Relaxed structures: Hg0.375Zn0.5Cd0.125Te/Hg0.375Cd0.625Se0.5625Te0.4375 on CdTe(001)

Each layer is strained to the substrate's lattice, and an alloy is one quasirandom cell.

Bulk Hg0.375Zn0.5Cd0.125Te, strained in its (001) plane (2 Cd, 6 Hg, 16 Te and 8 Zn atoms), relaxed in r2SCAN+rVV10:
32
Lattice="9.232 0 0 0 9.232 0 0 0 12.025" pbc="T T T"
Zn 9.192 4.65 0.674
Zn 4.653 4.652 0.686
Zn 4.647 9.196 0.707
Hg 9.183 9.185 0.695
Te 2.306 4.615 1.995
Te 2.416 0.005 2.132
Te 6.924 4.733 2.128
Te 6.797 9.129 2.26
Hg 2.362 2.36 3.699
Cd 6.885 2.357 3.697
Hg 2.364 6.877 3.7
Zn 6.892 6.888 3.692
Te 9.127 6.923 5.127
Te 0.004 2.304 5.256
Te 4.743 6.798 5.264
Te 4.626 2.42 5.392
Zn 4.648 4.65 6.837
Hg 9.179 4.66 6.825
Hg 4.661 9.18 6.823
Hg 9.182 9.182 6.821
Te 2.412 4.736 8.276
Te 6.803 4.617 8.402
Te 2.303 9.124 8.395
Te 6.927 0.002 8.523
Cd 2.349 2.349 9.821
Zn 6.889 2.343 9.844
Zn 2.344 6.894 9.817
Zn 6.888 6.892 9.833
Te 0.001 6.805 11.153
Te 9.127 2.417 11.266
Te 4.613 6.928 11.274
Te 4.727 2.305 11.385

A superlattice of the two layers (18 Cd, 18 Hg, 14 Se, 34 Te and 12 Zn atoms), relaxed in r2SCAN:
96
Lattice="9.232 0 0 0 9.232 0 0 0 35.9612" pbc="T T T"
Zn 4.645 0.128 0.621
Zn 4.636 4.498 0.649
Zn 9.223 4.515 0.634
Hg 9.197 0.029 0.722
Te 2.319 4.567 1.982
Te 2.445 0.057 2.094
Te 6.926 4.67 2.062
Te 6.779 9.184 2.201
Hg 2.387 6.885 3.599
Zn 6.89 6.883 3.577
Hg 2.381 2.366 3.733
Cd 6.899 2.364 3.712
Te 9.129 6.923 5.031
Te 4.756 6.796 5.189
Te 0.013 2.296 5.262
Te 4.643 2.407 5.403
Zn 4.651 4.665 6.797
Hg 9.17 4.687 6.779
Hg 4.664 9.139 6.805
Hg 9.171 9.141 6.784
Te 2.413 4.746 8.234
Te 6.803 4.628 8.367
Te 2.298 9.116 8.366
Te 6.928 9.227 8.499
Zn 6.889 2.35 9.821
Cd 2.351 2.356 9.786
Zn 2.347 6.89 9.793
Zn 6.885 6.89 9.813
Te 9.23 6.794 11.121
Te 9.125 2.423 11.241
Te 4.616 6.924 11.255
Te 4.728 2.305 11.367
Zn 4.657 4.653 12.701
Zn 9.164 4.653 12.688
Zn 4.652 9.189 12.723
Hg 9.179 9.174 12.679
Te 2.294 4.634 13.987
Te 2.402 9.222 14.123
Te 6.917 4.74 14.172
Te 6.818 9.112 14.268
Cd 6.912 2.337 15.711
Hg 2.333 2.368 15.653
Hg 2.329 6.873 15.721
Zn 6.9 6.897 15.759
Te 9.139 6.886 17.232
Te 0.023 2.34 17.279
Te 4.604 2.343 17.324
Te 4.708 6.885 17.283
Hg 0.013 9.219 18.83
Cd 9.226 4.618 18.95
Cd 4.533 9.225 18.869
Cd 4.624 4.619 18.981
Se 2.293 0.012 20.318
Se 2.305 4.614 20.328
Te 6.902 0.037 20.426
Se 6.931 4.565 20.374
Hg 2.342 2.307 21.768
Cd 6.924 6.803 21.801
Hg 2.331 6.94 21.752
Cd 6.911 2.417 21.98
Se 4.582 2.341 23.337
Se 0.046 2.356 23.26
Te 0.029 6.905 23.355
Te 4.605 6.885 23.389
Hg 0.009 0.141 24.768
Hg 4.609 0.09 24.864
Hg 0.055 4.51 24.873
Cd 4.488 4.494 24.922
Te 2.276 0.044 26.443
Te 6.959 0.054 26.438
Se 2.281 4.565 26.422
Te 6.918 4.571 26.426
Cd 2.205 6.809 27.867
Cd 2.29 2.414 27.992
Cd 7.041 6.922 27.991
Cd 6.951 2.319 28.119
Se 4.58 2.341 29.4
Se 0.045 2.354 29.447
Te 4.58 6.91 29.421
Se 0.048 6.888 29.459
Hg 0.097 0.022 30.854
Cd 4.478 0.119 30.854
Cd 4.601 4.517 30.93
Cd 0.028 4.604 30.898
Te 6.915 0.062 32.314
Se 6.931 4.546 32.267
Se 2.313 4.567 32.314
Se 2.305 0.065 32.387
Cd 6.896 6.809 33.654
Hg 2.369 6.908 33.704
Hg 2.317 2.356 33.867
Cd 6.944 2.421 33.886
Te 0.001 6.798 35.22
Se 4.651 2.327 35.329
Se 9.224 2.422 35.299
Te 4.643 6.916 35.332
